Relaxed structures: Fd-3m LaRu2(100) on Fm-3m Cu(100)

1 cell of LaRu2(100) on 5 of Cu(100), with [01-1] along [01-3]; the film is strained by +4.2% and +4.2% in the plane and −8.0% along its normal. The learned potential PET-MAD placed the film on the substrate, for up to three pairs of terminations. DFT then relaxed up to 6 Å on each side of the interface, with the rest of the substrate held and the rest of the film rigid, and the same atoms of each slab alone.

The interface (35 Cu, 7 La and 14 Ru atoms), relaxed in r2SCAN+rVV10:
56
Lattice="2.5239 5.0479 0 -5.0479 2.5239 0 0 0 38.4" pbc="T T F"
Cu -2.524 2.523 7.402
Cu 0 2.523 7.402
Cu -2.524 5.047 7.402
Cu 0 5.047 7.402
Cu -2.524 7.57 7.402
Cu -1.263 1.261 9.12
Cu -3.787 3.784 9.12
Cu -1.263 3.784 9.12
Cu 1.261 3.784 9.12
Cu -1.263 6.308 9.12
Cu 0.001 0.001 10.898
Cu -2.523 2.525 10.898
Cu 0.001 2.525 10.898
Cu -2.523 5.049 10.898
Cu 0.001 5.049 10.898
Cu -1.262 1.262 12.652
Cu -3.786 3.786 12.652
Cu -1.262 3.786 12.652
Cu 1.262 3.786 12.652
Cu -1.262 6.31 12.652
Cu -2.528 2.523 14.423
Cu -0.001 2.522 14.439
Cu -2.521 5.046 14.424
Cu 0 5.049 14.428
Cu 2.522 5.044 14.428
Cu -1.263 1.267 16.184
Cu -3.775 3.757 16.206
Cu -1.277 3.807 16.206
Cu 1.258 3.776 16.181
Cu -1.261 6.309 16.218
Cu -0.003 2.518 17.895
Cu -0.013 5.091 17.941
Cu -2.515 7.518 17.94
Cu -2.462 2.552 18.036
Cu -2.588 5.016 18.014
Ru -0.85 1.292 19.898
Ru 0.875 3.743 19.885
La -1.279 6.273 20.471
Ru -1.427 3.221 21.269
Ru -3.709 4.29 21.259
La 1.225 4.993 22.429
Ru -3.171 2.463 23.223
Ru -1.935 5.027 23.237
La -0.035 2.466 24.023
Ru 0.005 5.608 24.994
Ru -2.597 6.899 24.999
La -2.559 3.725 25.838
Ru -0.632 1.262 26.744
Ru 0.574 3.673 26.736
La -1.294 6.246 27.543
Ru -1.281 3.089 28.657
Ru -3.825 4.358 28.665
La 1.232 4.99 29.299
Ru -3.267 2.303 30.134
Ru -1.841 5.165 30.136
La -0.04 2.473 31.089

The strained slab of Fd-3m LaRu2(100) alone (7 La and 14 Ru atoms), relaxed in r2SCAN+rVV10:
21
Lattice="2.5239 5.0479 0 -5.0479 2.5239 0 0 0 25.6" pbc="T T F"
Ru -0.69 1.169 7.266
Ru 0.585 3.715 7.271
La -1.303 6.253 7.279
Ru -1.493 3.182 8.533
Ru -3.642 4.257 8.537
La 1.213 4.981 9.585
Ru -3.265 2.34 10.375
Ru -1.886 5.101 10.379
La -0.052 2.456 11.299
Ru -0.009 5.593 12.255
Ru -2.611 6.884 12.26
La -2.573 3.71 13.099
Ru -0.647 1.247 14.005
Ru 0.56 3.658 13.997
La -1.308 6.23 14.804
Ru -1.295 3.074 15.918
Ru -3.84 4.343 15.926
La 1.217 4.974 16.56
Ru -3.282 2.287 17.396
Ru -1.855 5.15 17.397
La -0.055 2.457 18.35

The interface (35 Cu, 7 La and 14 Ru atoms), relaxed in r2SCAN+rVV10:
56
Lattice="2.5239 5.0479 0 -5.0479 2.5239 0 0 0 38.4" pbc="T T F"
Cu -2.524 2.523 7.117
Cu 0 2.523 7.117
Cu -2.524 5.047 7.117
Cu 0 5.047 7.117
Cu -2.524 7.57 7.117
Cu -1.263 1.261 8.835
Cu -3.787 3.784 8.835
Cu -1.263 3.784 8.835
Cu 1.261 3.784 8.835
Cu -1.263 6.308 8.835
Cu 0.001 0.001 10.613
Cu -2.523 2.525 10.613
Cu 0.001 2.525 10.613
Cu -2.523 5.049 10.613
Cu 0.001 5.049 10.613
Cu -1.262 1.262 12.367
Cu -3.786 3.786 12.367
Cu -1.262 3.786 12.367
Cu 1.262 3.786 12.367
Cu -1.262 6.31 12.367
Cu -2.523 2.53 14.139
Cu 0.009 2.525 14.144
Cu -2.52 5.052 14.139
Cu 0 0.005 14.153
Cu 0.002 5.043 14.163
Cu -1.236 1.304 15.896
Cu 1.285 3.729 15.933
Cu -1.298 3.773 15.929
Cu -1.276 6.341 15.905
Cu -3.75 3.801 15.957
Cu 0 5.068 17.46
Cu -0.005 0.008 17.613
Cu -0.039 2.547 17.748
Cu -2.503 2.475 17.793
Cu -2.438 5.075 17.855
Ru -3.875 3.722 19.5
La 0.781 4.554 20.022
Ru -3.784 1.91 20.986
Ru -2.406 4.797 20.999
La -0.738 2.137 21.811
Ru 1.798 3.988 22.755
Ru -0.58 5.191 22.852
La -3.289 3.378 23.629
Ru -1.356 0.899 24.572
Ru -0.142 3.346 24.56
La -2.016 5.896 25.41
Ru 0.543 1.46 26.335
Ru -2.05 2.767 26.331
La 0.511 4.627 27.204
Ru -3.806 2.301 28.18
Ru -2.663 4.599 28.209
La -0.751 2.103 29.124
Ru 1.981 3.977 29.946
Ru -0.898 5.435 29.94
La -3.164 3.586 31.08
Ru 0.1 3.85 31.34

The strained slab of Fd-3m LaRu2(100) alone (7 La and 14 Ru atoms), relaxed in r2SCAN+rVV10:
21
Lattice="2.5239 5.0479 0 -5.0479 2.5239 0 0 0 25.6" pbc="T T F"
Ru -3.854 3.78 6.915
La 0.818 4.576 7.284
Ru -3.725 1.963 8.386
Ru -2.332 4.739 8.397
La -0.595 2.12 9.173
Ru 1.862 4.043 10.027
Ru -0.488 5.217 10.161
La -3.193 3.404 11.004
Ru -1.3 0.924 11.917
Ru -0.086 3.371 11.905
La -1.96 5.921 12.755
Ru 0.599 1.486 13.681
Ru -1.994 2.792 13.676
La 0.567 4.652 14.549
Ru -3.75 2.326 15.526
Ru -2.607 4.624 15.554
La -0.695 2.128 16.469
Ru -0.842 5.46 17.285
Ru -3.01 6.527 17.291
La -3.108 3.611 18.425
Ru 0.156 3.875 18.685

The interface (35 Cu, 7 La and 14 Ru atoms), relaxed in r2SCAN+rVV10:
56
Lattice="2.5239 5.0479 0 -5.0479 2.5239 0 0 0 38.4" pbc="T T F"
Cu -2.524 2.523 7.579
Cu 0 2.523 7.579
Cu -2.524 5.047 7.579
Cu 0 5.047 7.579
Cu -2.524 7.57 7.579
Cu -1.263 1.261 9.297
Cu -3.787 3.784 9.297
Cu -1.263 3.784 9.297
Cu 1.261 3.784 9.297
Cu -1.263 6.308 9.297
Cu 0.001 0.001 11.074
Cu -2.523 2.525 11.074
Cu 0.001 2.525 11.074
Cu -2.523 5.049 11.074
Cu 0.001 5.049 11.074
Cu -1.262 1.262 12.828
Cu -3.786 3.786 12.828
Cu -1.262 3.786 12.828
Cu 1.262 3.786 12.828
Cu -1.262 6.31 12.828
Cu -0.001 0.003 14.597
Cu -2.517 2.525 14.596
Cu 0.021 2.536 14.621
Cu -0.013 5.035 14.614
Cu -2.523 5.052 14.614
Cu -1.265 1.256 16.299
Cu -3.708 3.751 16.385
Cu -1.27 3.799 16.43
Cu -1.322 6.353 16.373
Cu 1.284 3.786 16.454
Cu -0.008 2.344 17.963
Cu -0.011 5.247 17.992
Cu -5.01 2.519 18.324
Cu -2.487 2.544 18.336
Cu -2.495 5.038 18.366
La 0.194 3.788 20.152
Ru -3.173 3.652 20.53
Ru -1.602 6.431 20.46
La -1.153 1.313 21.516
Ru 1.482 3.173 22.374
Ru -1.26 4.495 22.372
La -3.706 2.566 23.354
Ru -0.553 2.595 24.137
Ru 0.698 5.069 24.158
La -2.467 5.072 25.01
Ru 0.098 0.644 25.931
Ru -2.503 1.934 25.935
La 0.062 3.815 26.853
Ru -3.074 3.846 27.681
Ru -1.838 6.306 27.683
La -1.19 1.286 28.496
Ru 1.51 3.097 29.696
Ru -1.356 4.539 29.703
La -3.71 2.567 30.764
Ru -0.601 2.454 30.896
Ru 0.739 5.147 30.904

The strained slab of Fd-3m LaRu2(100) alone (7 La and 14 Ru atoms), relaxed in r2SCAN+rVV10:
21
Lattice="2.5239 5.0479 0 -5.0479 2.5239 0 0 0 25.6" pbc="T T F"
La -1.339 4.585 6.943
Ru -3.385 3.975 8.309
Ru -2.077 6.588 8.308
La -1.347 1.436 8.962
Ru 0.997 3.419 9.841
Ru -1.288 4.561 9.909
La -3.806 2.663 10.865
Ru -0.616 2.616 11.72
Ru 0.672 5.196 11.724
La -2.504 5.163 12.57
Ru 0.061 0.734 13.491
Ru -2.54 2.025 13.496
La 0.025 3.906 14.414
Ru -3.111 3.937 15.242
Ru -1.875 6.397 15.244
La -1.227 1.377 16.056
Ru 1.473 3.188 17.256
Ru -1.393 4.629 17.263
La -3.747 2.657 18.325
Ru -0.638 2.545 18.457
Ru 0.703 5.237 18.465
